Relaxed structures from a DFT study of perovskite SrTiO3 with 4 Ba for Sr in 8 formula units; one quasi-random cell, (001) film at -2% biaxial strain

They can include metastable forms, forms that only their symmetry keeps from distorting, and reference structures, such as a clean host or a free molecule. Many lattices were held, and may come from another functional. Learned potentials proposed many of the starting structures, and made any amorphous part.

A crystal, started in the perovskite structure (BaSrTi2O6), relaxed in PBEsol while clamped as a (001) film:
{"group": "P4_2mc", "cell": {"a": 7.724, "c": 8.126}, "sites": [["Ba", "2b", 0.5, 0.5, 0.4959], ["Ba", "2c", 0, 0.5, 0.9972], ["O", "4d", 0, 0.2431, 0.764], ["O", "4d", 0, 0.2506, 0.2589], ["O", "4e", 0.246, 0.5, 0.7582], ["O", "4e", 0.2483, 0.5, 0.2567], ["O", "8f", 0.2397, 0.2506, 0.5118], ["Sr", "2a", 0, 0, 0.4885], ["Sr", "2c", 0, 0.5, 0.4853], ["Ti", "8f", 0.2468, 0.2488, 0.7376]]}

A crystal, started in the perovskite structure (BaSrTi2O6), relaxed in r2SCAN+rVV10 while clamped as a (001) film:
{"group": "P4_2mc", "cell": {"a": 7.742, "c": 8.136}, "sites": [["Ba", "2b", 0.5, 0.5, 0.4965], ["Ba", "2c", 0, 0.5, 0.9977], ["O", "4d", 0, 0.2433, 0.7623], ["O", "4d", 0, 0.2497, 0.2586], ["O", "4e", 0.2457, 0.5, 0.7567], ["O", "4e", 0.2478, 0.5, 0.2566], ["O", "8f", 0.2397, 0.25, 0.5119], ["Sr", "2a", 0, 0, 0.4905], ["Sr", "2c", 0, 0.5, 0.488], ["Ti", "8f", 0.2468, 0.2484, 0.7379]]}

A crystal, started in the perovskite structure (BaSrTi2O6), relaxed in LDA while clamped as a (001) film:
{"group": "P4_2mc", "cell": {"a": 7.646, "c": 8.011}, "sites": [["Ba", "2b", 0.5, 0.5, 0.497], ["Ba", "2c", 0, 0.5, 0.998], ["O", "4d", 0, 0.2417, 0.7626], ["O", "4d", 0, 0.2515, 0.2585], ["O", "4e", 0.2448, 0.5, 0.757], ["O", "4e", 0.249, 0.5, 0.2567], ["O", "8f", 0.2399, 0.2503, 0.5095], ["Sr", "2a", 0, 0, 0.491], ["Sr", "2c", 0, 0.5, 0.4882], ["Ti", "8f", 0.247, 0.2485, 0.7395]]}
